Relaxed structures: Fm-3m LaSe(100) on C2/c Cu6Sn5(110)

7 cells of LaSe(100) on 2 of Cu6Sn5(110), with [013] along [001]; the film is strained by +2.4% and −3.6% in the plane and +0.4% along its normal. The learned potential PET-MAD placed the film on the substrate, for up to three pairs of terminations. DFT then relaxed up to 6 Å on each side of the interface, with the rest of the substrate held and the rest of the film rigid, and the same atoms of each slab alone.

The interface (48 Cu, 28 La, 28 Se and 40 Sn atoms), relaxed in r2SCAN+rVV10:
144
Lattice="1.2248 9.7472 0 -13.1201 0 0 0 0 36" pbc="T T F"
Cu -8.027 1.294 6.543
Cu -1.467 1.294 6.543
Sn -11.456 4.535 6.598
Sn -4.896 4.535 6.598
Sn -8.319 3.888 6.976
Sn -1.758 3.888 6.976
Sn -10.35 0.675 7.458
Sn -3.79 0.675 7.458
Cu -12.538 2.291 7.526
Cu -5.978 2.291 7.526
Cu -11.777 6.986 7.496
Cu -5.216 6.986 7.496
Sn -5.511 9.449 8.2
Sn 1.049 9.449 8.2
Sn -7.627 6.593 8.308
Sn -1.067 6.593 8.308
Cu -9.807 8.097 8.624
Cu -3.247 8.097 8.624
Cu -10.428 3.119 8.686
Cu -3.868 3.119 8.686
Cu -8.18 1.876 8.91
Cu -1.62 1.876 8.91
Sn -10.857 5.643 9.452
Sn -4.296 5.643 9.452
Cu -7.892 9.258 9.709
Cu -1.332 9.258 9.709
Cu -8.482 4.334 9.763
Cu -1.922 4.334 9.763
Sn -12.688 3.04 10.119
Sn -6.128 3.04 10.119
Cu -8.814 6.889 10.703
Cu -2.254 6.889 10.703
Cu -6.604 5.586 10.836
Cu -0.044 5.586 10.836
Cu -7.203 0.614 10.885
Cu -0.643 0.614 10.885
Sn -9.635 1.982 10.985
Sn -3.075 1.982 10.985
Sn -10.259 9.072 11.126
Sn -3.699 9.072 11.126
Cu -11.091 6.54 11.985
Cu -4.531 6.54 11.985
Sn -6.747 8.043 11.956
Sn -0.187 8.043 11.956
Cu -11.9 1.691 12.282
Cu -5.34 1.691 12.282
Sn -8.845 4.884 12.42
Sn -2.285 4.884 12.42
Sn -12.191 4.357 13.059
Sn -5.617 4.365 13.056
Cu -9.135 7.556 13.202
Cu -2.579 7.558 13.211
Sn -7.733 1.236 13.462
Sn -1.164 1.228 13.488
Cu -9.953 2.752 13.576
Cu -3.38 2.767 13.586
Sn -10.71 0.189 14.328
Sn -4.16 0.193 14.312
Sn -11.436 7.237 14.525
Sn -4.887 7.232 14.538
Cu -7.847 3.676 14.597
Cu -7.233 8.582 14.557
Cu -0.681 8.61 14.593
Cu -12.149 2.355 14.742
Cu -5.583 2.381 14.733
Cu -1.29 3.652 14.675
Sn -8.324 6.141 15.33
Sn -1.714 6.144 15.289
Cu -13.097 0.091 15.605
Cu -6.58 0.139 15.556
Cu -5.897 4.821 15.767
Cu -12.487 4.883 15.756
Sn -3.499 3.445 16.331
Sn -10.1 3.506 16.276
Cu -6.348 7.129 16.732
Cu 0.248 7.267 16.732
Cu -4.616 1.126 16.833
Cu -10.623 6.028 16.82
Cu -3.99 6.01 16.803
Cu -11.145 1.151 16.87
Sn -7.009 2.542 16.901
Sn -0.276 2.642 16.998
Sn -2.148 0.114 17.142
Sn -7.597 9.576 17.102
Cu -2.078 7.573 17.337
Sn -10.721 8.542 17.602
Sn -4.406 8.546 17.581
Cu -8.55 7.085 17.719
La -1.268 5.218 18.915
La -9.215 2.302 19.408
La -5.208 3.779 19.353
La 0.001 0.938 19.794
La -10.529 6.56 20.044
La -6.549 7.985 19.968
La -2.62 9.41 19.971
Se -11.837 3.8 20.231
Se -7.849 5.115 20.184
Se -6.546 1.125 20.346
Se -2.596 2.53 20.26
Se -3.864 6.391 20.317
Se -0.086 7.833 20.399
Se -9.187 9.435 20.454
Se 0.013 1.012 23.125
Se -9.181 2.421 23.169
La -2.614 2.437 23.249
La -11.817 3.787 23.24
Se -5.244 3.797 23.186
La -7.861 5.17 23.238
Se -1.309 5.181 23.244
Se -10.505 6.565 23.189
Se -6.582 7.963 23.167
Se -2.676 9.379 23.167
La -6.549 1.034 23.279
La -3.934 6.553 23.258
La -0.039 7.956 23.309
La -9.23 9.376 23.325
Se -6.53 1.007 26.28
La 0.03 1.006 26.324
La -9.166 2.398 26.324
Se -2.607 2.399 26.28
Se -11.803 3.792 26.28
La -5.243 3.791 26.324
Se -7.88 5.184 26.28
La -1.319 5.183 26.324
La -10.516 6.576 26.324
Se -3.956 6.577 26.28
La -6.592 7.968 26.324
Se -0.033 7.969 26.28
Se -9.229 9.362 26.28
La -2.669 9.361 26.324
La -6.531 1.006 29.185
La -2.607 2.398 29.185
La -11.804 3.791 29.185
La -7.88 5.183 29.185
La -3.957 6.576 29.185
La -0.033 7.968 29.185
La -9.229 9.361 29.185
Se 0.032 1.007 29.486
Se -9.164 2.4 29.486
Se -5.241 3.792 29.486
Se -1.317 5.185 29.486
Se -10.514 6.577 29.486
Se -6.59 7.97 29.486
Se -2.667 9.362 29.486

The strained slab of Fm-3m LaSe(100) alone (28 La and 28 Se atoms), relaxed in r2SCAN+rVV10:
56
Lattice="1.2248 9.7472 0 -13.1201 0 0 0 0 22.4" pbc="T T F"
Se -6.551 1.055 6.476
Se -2.628 2.448 6.476
Se -11.824 3.84 6.476
Se -7.901 5.232 6.476
Se -3.977 6.625 6.476
Se -0.054 8.017 6.476
Se -9.25 9.41 6.476
La 0.009 1.055 6.795
La -9.187 2.448 6.795
La -5.264 3.84 6.795
La -1.34 5.232 6.795
La -10.537 6.625 6.795
La -6.613 8.018 6.795
La -2.69 9.41 6.795
La -6.551 1.054 9.62
La -2.628 2.447 9.62
La -11.824 3.839 9.62
La -7.901 5.231 9.62
La -3.977 6.624 9.62
La -0.054 8.017 9.62
La -9.25 9.409 9.62
Se 0.009 1.054 9.725
Se -9.188 2.446 9.725
Se -5.264 3.839 9.725
Se -1.341 5.231 9.725
Se -10.537 6.624 9.725
Se -6.614 8.016 9.725
Se -2.69 9.409 9.725
Se -6.552 1.054 12.689
La 0.009 1.052 12.733
La -9.188 2.445 12.733
Se -2.628 2.446 12.689
Se -11.825 3.838 12.689
La -5.264 3.837 12.733
Se -7.901 5.231 12.689
La -1.34 5.23 12.733
La -10.537 6.622 12.733
Se -3.978 6.623 12.689
La -6.614 8.015 12.733
Se -0.054 8.016 12.689
Se -9.251 9.408 12.689
La -2.69 9.407 12.733
La -6.552 1.053 15.594
La -2.628 2.445 15.594
La -11.825 3.837 15.594
La -7.901 5.23 15.594
La -3.978 6.622 15.594
La -0.054 8.015 15.594
La -9.251 9.407 15.594
Se 0.011 1.054 15.894
Se -9.186 2.446 15.894
Se -5.262 3.839 15.894
Se -1.339 5.231 15.894
Se -10.535 6.624 15.894
Se -6.612 8.016 15.894
Se -2.688 9.409 15.894

The interface (48 Cu, 28 La, 28 Se and 40 Sn atoms), relaxed in r2SCAN+rVV10:
144
Lattice="1.2248 9.7472 0 -13.1201 0 0 0 0 35.84" pbc="T T F"
Sn -12.772 0.147 6.508
Sn -6.212 0.147 6.508
Cu -8.423 1.496 6.719
Cu -1.863 1.496 6.719
Cu -7.968 6.567 6.653
Cu -1.408 6.567 6.653
Sn -8.22 8.961 7.248
Sn -1.66 8.961 7.248
Sn -10.339 6.023 7.279
Sn -3.779 6.023 7.279
Cu -6.405 2.56 7.65
Cu 0.156 2.56 7.65
Cu -5.893 7.618 7.575
Cu 0.667 7.618 7.575
Cu -10.747 1.409 7.717
Cu -4.187 1.409 7.717
Sn -6.81 5.062 8.261
Sn -0.25 5.062 8.261
Cu -11.069 3.784 8.696
Cu -4.509 3.784 8.696
Cu -10.469 8.658 8.723
Cu -3.909 8.658 8.723
Sn -8.726 2.57 9.018
Sn -2.166 2.57 9.018
Cu -9.173 5.075 9.749
Cu -2.613 5.075 9.749
Cu -11.406 6.381 9.667
Cu -4.846 6.381 9.667
Cu -9.783 0.122 9.872
Cu -3.223 0.122 9.872
Sn -12.157 1.404 9.901
Sn -5.597 1.404 9.901
Sn -6.299 8.568 10.067
Sn 0.261 8.568 10.067
Cu -7.074 6 10.849
Cu -0.514 6 10.849
Sn -9.301 7.501 10.885
Sn -2.741 7.501 10.885
Cu -7.914 1.222 11.198
Cu -1.354 1.222 11.198
Sn -11.414 4.382 11.354
Sn -4.854 4.382 11.354
Sn -8.187 3.86 11.99
Sn -1.627 3.86 11.99
Cu -11.692 7.053 12.128
Cu -5.132 7.053 12.128
Cu -12.496 2.18 12.393
Cu -5.947 2.2 12.427
Sn -10.261 0.684 12.49
Sn -3.72 0.69 12.463
Sn -7.441 6.733 13.369
Sn -0.844 6.76 13.395
Sn -5.542 9.416 13.353
Sn 1.009 9.402 13.363
Cu -9.808 8.12 13.524
Cu -3.247 8.139 13.514
Cu -10.413 3.166 13.551
Cu -3.854 3.171 13.568
Cu -1.703 1.794 13.741
Cu -8.226 1.827 13.768
Sn -4.293 5.737 14.237
Sn -10.852 5.723 14.258
Cu -8.487 4.321 14.596
Cu -1.952 4.375 14.613
Cu -7.879 9.217 14.725
Sn -12.735 2.998 14.848
Cu -1.352 9.22 14.762
Sn -6.073 2.908 14.979
Cu -2.262 6.927 15.543
Cu -6.586 5.619 15.557
Cu -8.816 6.935 15.59
Cu -0.016 5.585 15.658
Cu -7.128 0.591 15.908
Cu -0.697 0.634 15.931
Sn -2.846 2.235 16.143
Sn -9.25 2.079 16.269
Sn -10.329 8.927 16.276
Sn -3.651 8.971 16.353
Cu -11.711 1.629 16.79
Cu -4.456 6.492 16.811
Cu -11.002 6.409 16.867
Sn -0.097 7.94 16.888
Sn -6.742 7.979 16.852
Cu -5.201 1.65 17.212
Sn -8.738 4.871 17.184
Sn -2.137 4.969 17.235
Sn -12 4.057 17.485
Sn -5.635 4.294 17.504
La -2.438 0.383 19.018
La -9.091 7.325 19.37
La -5.132 8.732 19.485
La 0.08 6.005 19.709
La -11.643 1.782 19.828
La -7.681 3.194 19.789
La -3.751 4.618 19.986
Se -8.995 0.379 20.122
Se -5.011 1.677 20.093
Se -11.709 8.803 20.144
Se -1.205 3.014 20.235
Se -2.502 7.484 20.179
Se -10.333 4.578 20.318
Se -6.466 6.053 20.264
Se -11.623 1.775 23.032
Se -7.697 3.166 23.009
Se 0.127 5.962 22.996
Se -9.075 7.367 23.011
Se -5.136 8.752 23.008
La -8.99 0.377 23.149
Se -2.432 0.388 23.081
La -5.056 1.758 23.141
Se -3.791 4.575 23.076
La -11.707 8.748 23.145
La -1.151 3.154 23.178
La -10.341 4.576 23.208
La -6.441 5.982 23.186
La -2.501 7.384 23.162
Se -8.998 0.392 26.152
La -2.438 0.391 26.196
La -11.634 1.783 26.196
Se -5.075 1.784 26.152
La -7.71 3.176 26.196
Se -1.151 3.177 26.152
Se -10.348 4.569 26.152
La -3.787 4.568 26.196
Se -6.424 5.962 26.152
La 0.137 5.961 26.196
La -9.06 7.353 26.196
Se -2.501 7.354 26.152
Se -11.697 8.747 26.152
La -5.136 8.745 26.196
La -8.998 0.391 29.057
La -5.075 1.783 29.057
La -1.151 3.176 29.057
La -10.348 4.568 29.057
La -6.424 5.961 29.057
La -2.501 7.353 29.057
La -11.697 8.746 29.057
Se -2.436 0.392 29.357
Se -11.632 1.785 29.357
Se -7.709 3.177 29.357
Se -3.785 4.57 29.357
Se 0.139 5.962 29.357
Se -9.058 7.355 29.357
Se -5.135 8.747 29.357
